Relaxed structures: Rb2NiH4

In Rb2NiH4, every Rb atom was replaced by K or Tl. Each began in the structure of Rb2NiH4, and the atoms and the lattice relaxed within its symmetry.

Rb2NiH4 (I4/mmm), relaxed in r2SCAN (VASP):
{"group": "I4/mmm", "cell": {"a": 5.929, "c": 7.892}, "sites": [["H", "8h", 0.182, 0.182, 0], ["Ni", "2a", 0, 0, 0], ["Rb", "4d", 0, 0.5, 0.25]]}

Rb2NiH4 (I4/mmm), relaxed in PBEsol (VASP):
{"group": "I4/mmm", "cell": {"a": 5.862, "c": 7.837}, "sites": [["H", "8h", 0.184, 0.184, 0], ["Ni", "2a", 0, 0, 0], ["Rb", "4d", 0, 0.5, 0.25]]}

K2NiH4 (I4/mmm), relaxed in r2SCAN (VASP):
{"group": "I4/mmm", "cell": {"a": 5.682, "c": 7.44}, "sites": [["H", "8h", 0.1897, 0.1897, 0], ["K", "4d", 0, 0.5, 0.25], ["Ni", "2a", 0, 0, 0]]}

K2NiH4 (I4/mmm), relaxed in PBEsol (VASP):
{"group": "I4/mmm", "cell": {"a": 5.637, "c": 7.424}, "sites": [["H", "8h", 0.1912, 0.1912, 0], ["K", "4d", 0, 0.5, 0.25], ["Ni", "2a", 0, 0, 0]]}

Tl2NiH4 (I4/mmm), unstable to distortion according to a learned potential, relaxed in PBEsol (VASP):
{"group": "I4/mmm", "cell": {"a": 4.761, "c": 8.007}, "sites": [["H", "8h", 0.2266, 0.2266, 0], ["Ni", "2a", 0, 0, 0], ["Tl", "4d", 0, 0.5, 0.25]]}

K2NiH4 (I4/mmm), held on the lattice of Rb2NiH4, relaxed in r2SCAN (VASP):
{"group": "I4/mmm", "cell": {"a": 5.928, "c": 7.892}, "sites": [["H", "8h", 0.1827, 0.1827, 0], ["K", "4d", 0, 0.5, 0.25], ["Ni", "2a", 0, 0, 0]]}

K2NiH4 (I4/mmm), held on the lattice of Rb2NiH4, relaxed in PBEsol (VASP):
{"group": "I4/mmm", "cell": {"a": 5.862, "c": 7.837}, "sites": [["H", "8h", 0.1846, 0.1846, 0], ["K", "4d", 0, 0.5, 0.25], ["Ni", "2a", 0, 0, 0]]}
